Relaxed crystal structures

SrSm2O4 (Pnma), relaxed in HSE06:
{"group": "Pnma", "cell": {"a": 10.208, "b": 3.503, "c": 12.16}, "sites": [["Sr", "4c", 0.7518, 0.25, 0.6475], ["Sm", "4c", 0.4262, 0.25, 0.1133], ["Sm", "4c", 0.4169, 0.25, 0.6114], ["O", "4c", 0.2152, 0.25, 0.1813], ["O", "4c", 0.1313, 0.25, 0.4819], ["O", "4c", 0.5056, 0.25, 0.7852], ["O", "4c", 0.4273, 0.25, 0.42]]}

BaSm2ZnO5 (Pnma), relaxed in HSE06:
{"group": "Pnma", "cell": {"a": 12.546, "b": 5.797, "c": 7.217}, "sites": [["Ba", "4c", 0.9009, 0.25, 0.9234], ["Sm", "4c", 0.2921, 0.25, 0.1177], ["Sm", "4c", 0.0746, 0.25, 0.398], ["Zn", "4c", 0.6497, 0.25, 0.6914], ["O", "8d", 0.434, 0.994, 0.1669], ["O", "8d", 0.2247, 0.5045, 0.3523], ["O", "4c", 0.0983, 0.25, 0.0674]]}

SmMgScO4 (Pnma), relaxed in r2SCAN:
{"group": "Pnma", "cell": {"a": 9.438, "b": 3.165, "c": 10.948}, "sites": [["Sm", "4c", 0.7497, 0.25, 0.6546], ["Sc", "4c", 0.4192, 0.25, 0.111], ["Mg", "4c", 0.4328, 0.25, 0.6082], ["O", "4c", 0.2141, 0.25, 0.1788], ["O", "4c", 0.1231, 0.25, 0.4733], ["O", "4c", 0.5195, 0.25, 0.7843], ["O", "4c", 0.411, 0.25, 0.4226]]}

Sm2Be2SiO7 (P-421m), relaxed in HSE06:
{"group": "P-42_1m", "cell": {"a": 7.387, "c": 4.822}, "sites": [["Sm", "4e", 0.3401, 0.1599, 0.5065], ["Si", "2a", 0, 0, 0], ["Be", "4e", 0.1356, 0.3644, 0.9624], ["O", "2c", 0.5, 0, 0.1745], ["O", "4e", 0.1408, 0.3592, 0.2891], ["O", "8f", 0.0784, 0.1637, 0.8067]]}

Sm2BeB2O7 (P212121), relaxed in HSE06:
{"group": "P2_12_12_1", "cell": {"a": 7.09, "b": 7.097, "c": 9.503}, "sites": [["Sm", "4a", 0.4151, 0.6659, 0.2474], ["Sm", "4a", 0.0843, 0.3346, 0.2431], ["Be", "4a", 0.3899, 0.3615, 0.9846], ["B", "4a", 0.2491, 0.9973, 0.0002], ["B", "4a", 0.111, 0.6398, 0.9808], ["O", "4a", 0.2436, 0.5079, 0.919], ["O", "4a", 0.3865, 0.3638, 0.1478], ["O", "4a", 0.1106, 0.6396, 0.131], ["O", "4a", 0.3191, 0.1511, 0.9082], ["O", "4a", 0.598, 0.4309, 0.9064], ["O", "4a", 0.9175, 0.5817, 0.9177], ["O", "4a", 0.168, 0.8317, 0.9169]]}

SrSm2BeO5 (I4/mcm), relaxed in r2SCAN:
{"group": "I4/mcm", "cell": {"a": 6.556, "c": 10.378}, "sites": [["Sr", "4a", 0, 0, 0.25], ["Sm", "8h", 0.1729, 0.6729, 0], ["Be", "4b", 0, 0.5, 0.25], ["O", "4c", 0, 0, 0], ["O", "16l", 0.3646, 0.8646, 0.1446]]}

SrSm2BeO5 (Ama2), relaxed in r2SCAN:
{"group": "Ama2", "cell": {"a": 9.197, "b": 9.278, "c": 10.358}, "sites": [["Sm", "4a", 0, 0, 0.24], ["Sm", "4b", 0.25, 0.4197, -0.0024], ["Sm", "8c", 0.0782, 0.7515, -0.0062], ["Sr", "4a", 0, 0, 0.7448], ["Sr", "4b", 0.25, 0.0814, 0.9848], ["Be", "4b", 0.25, 0.2441, 0.2423], ["Be", "4b", 0.25, 0.7612, 0.2426], ["O", "4a", 0, 0, 0.0012], ["O", "4a", 0, 0, 0.4914], ["O", "8c", 0.109, 0.2479, 0.1426], ["O", "4b", 0.25, 0.101, 0.3421], ["O", "4b", 0.25, 0.373, 0.347], ["O", "4b", 0.25, 0.617, 0.1413], ["O", "4b", 0.25, 0.889, 0.1393], ["O", "8c", 0.1087, 0.7732, 0.3425]]}

SrSm2BeO5 (C2221), relaxed in HSE06:
{"group": "C222_1", "cell": {"a": 9.295, "b": 9.199, "c": 10.336}, "sites": [["Sm", "4b", 0, 0.7443, 0.25], ["Sm", "4a", 0.4213, 0, 0], ["Sm", "8c", 0.7534, 0.1724, 0.0001], ["Sr", "4b", 0, 0.2462, 0.25], ["Sr", "4a", 0.0812, 0, 0], ["Be", "8c", 0.2579, -0.0009, 0.2495], ["O", "8c", 1.0058, 0.746, 0.0058], ["O", "8c", 0.2617, 0.8606, 0.147], ["O", "8c", 0.2721, 0.1424, 0.1514], ["O", "8c", 0.1205, 0.9907, 0.3485], ["O", "8c", 0.391, 0.0089, 0.3541]]}

SrSm2BeO5 (P2221), relaxed in HSE06:
{"group": "P222_1", "cell": {"a": 9.269, "b": 9.234, "c": 10.344}, "sites": [["Sm", "2c", 0, 0.7587, 0.25], ["Sm", "2a", 0.421, 0, 0], ["Sm", "2b", 0.5766, 0.5, 0], ["Sm", "2b", 0.9226, 0.5, 0], ["Sm", "4e", 0.7501, 0.1721, 0.001], ["Sm", "4e", 0.2513, 0.6738, -0.0019], ["Sr", "2a", 0.0809, 0, 0], ["Sr", "2c", 0, 0.2439, 0.25], ["Sr", "2d", 0.5, 0.2479, 0.25], ["Sr", "2d", 0.5, 0.7511, 0.25], ["Be", "4e", 0.2547, -0.0045, 0.2494], ["Be", "4e", 0.7527, 0.5039, 0.25], ["O", "4e", 0.0002, 0.7444, 0.0054], ["O", "4e", 0.5034, 0.2524, -0.0001], ["O", "4e", 0.2553, 0.8568, 0.1479], ["O", "4e", 0.2603, 0.1365, 0.1492], ["O", "4e", 0.1167, 0.9844, 0.3475], ["O", "4e", 0.3867, -0.0018, 0.3579], ["O", "4e", 0.7522, 0.3683, 0.1435], ["O", "4e", 0.7582, 0.6407, 0.1467], ["O", "4e", 0.6162, 0.5015, 0.3556], ["O", "4e", 0.8879, 0.5087, 0.3529]]}

Sr2SmAlO5 (Fmmm), relaxed in HSE06:
{"group": "Fmmm", "cell": {"a": 9.448, "b": 9.542, "c": 10.95}, "sites": [["Sm", "8g", 0.1799, 0, 0], ["Sr", "8h", 0, 0.325, 0], ["Sr", "8f", 0.25, 0.25, 0.25], ["Al", "8i", 0, 0, 0.2519], ["O", "8e", 0.25, 0.25, 0], ["O", "16m", 0, 0.1353, 0.1446], ["O", "16n", 0.1456, 0, 0.3524]]}

SrSm2BeO5 (Pna21), relaxed in HSE06:
{"group": "Pna2_1", "cell": {"a": 9.471, "b": 6.49, "c": 7.161}, "sites": [["Sm", "4a", 0.9779, 0.4046, 0.25], ["Sm", "4a", 0.1733, 0.0704, 0.9696], ["Sr", "4a", 0.1749, 0.0817, 0.5157], ["Be", "4a", 0.1016, 0.8074, 0.2478], ["O", "4a", 0.222, 0.3376, 0.2517], ["O", "4a", 1.0104, 0.0214, 0.2469], ["O", "4a", 0.2754, 0.8655, 0.2464], ["O", "4a", 0.0679, 0.6951, 0.0541], ["O", "4a", 0.0712, 0.6833, 0.4392]]}

SrSm2BeO5 (Pmc21), relaxed in HSE06:
{"group": "Pmc2_1", "cell": {"a": 7.111, "b": 6.543, "c": 9.51}, "sites": [["Sm", "2a", 0, 0.16, 0.978], ["Sm", "2b", 0.5, 0.3481, 0.0205], ["Sm", "4c", 0.2677, 0.8303, 0.1732], ["Sr", "4c", 0.2257, 0.6696, 0.8249], ["Be", "2a", 0, 0.5618, 0.0981], ["Be", "2b", 0.5, 0.9482, 0.8979], ["O", "2a", 0, 0.0711, 0.2163], ["O", "2a", 0, 0.7802, 0.015], ["O", "2a", 0, 0.6313, 0.2701], ["O", "4c", 0.1924, 0.4459, 0.0663], ["O", "2b", 0.5, 0.3998, 0.7756], ["O", "2b", 0.5, 0.7416, 0.9952], ["O", "2b", 0.5, 0.9003, 0.7213], ["O", "4c", 0.3073, 0.0696, 0.9294]]}

CaSm2BeO5 (Pmc21), relaxed in HSE06:
{"group": "Pmc2_1", "cell": {"a": 7.077, "b": 6.413, "c": 9.34}, "sites": [["Sm", "2a", 0, 0.156, 0.976], ["Sm", "2b", 0.5, 0.3498, 0.0213], ["Sm", "4c", 0.269, 0.8256, 0.1707], ["Ca", "4c", 0.2216, 0.6735, 0.8226], ["Be", "2a", 0, 0.5544, 0.1006], ["Be", "2b", 0.5, 0.9417, 0.8932], ["O", "2a", 0, 0.0724, 0.221], ["O", "2a", 0, 0.7721, 0.0099], ["O", "2a", 0, 0.6188, 0.2747], ["O", "4c", 0.194, 0.4407, 0.0722], ["O", "2b", 0.5, 0.4064, 0.7718], ["O", "2b", 0.5, 0.7316, 0.9885], ["O", "2b", 0.5, 0.8981, 0.7179], ["O", "4c", 0.3065, 0.0634, 0.9273]]}

CaSm2BeO5 (Pnma), relaxed in HSE06:
{"group": "Pnma", "cell": {"a": 9.299, "b": 7.023, "c": 6.408}, "sites": [["Ca", "4c", 0.9785, 0.25, 0.4127], ["Sm", "8d", 0.1742, 0.9852, 0.0809], ["Be", "4c", 0.1006, 0.25, 0.7975], ["O", "4c", 0.2225, 0.25, 0.3378], ["O", "4c", 0.0097, 0.25, 0.0143], ["O", "4c", 0.2787, 0.25, 0.8591], ["O", "8d", 0.0754, 0.0489, 0.6977]]}

CaSm2BeO5 (P212121), relaxed in HSE06:
{"group": "P2_12_12_1", "cell": {"a": 9.345, "b": 7.074, "c": 6.413}, "sites": [["Sm", "4a", 0.9771, 0.2508, 0.6531], ["Sm", "4a", 0.169, 0.9731, 0.326], ["Ca", "4a", 0.1799, 0.5183, 0.3283], ["Be", "4a", 0.1039, 0.252, 0.0567], ["O", "4a", 0.2242, 0.2362, 0.5817], ["O", "4a", 0.0109, 0.2467, 0.2706], ["O", "4a", 0.2781, 0.2473, 0.1113], ["O", "4a", 0.0773, 0.0562, 0.9381], ["O", "4a", 0.0668, 0.4427, 0.9389]]}
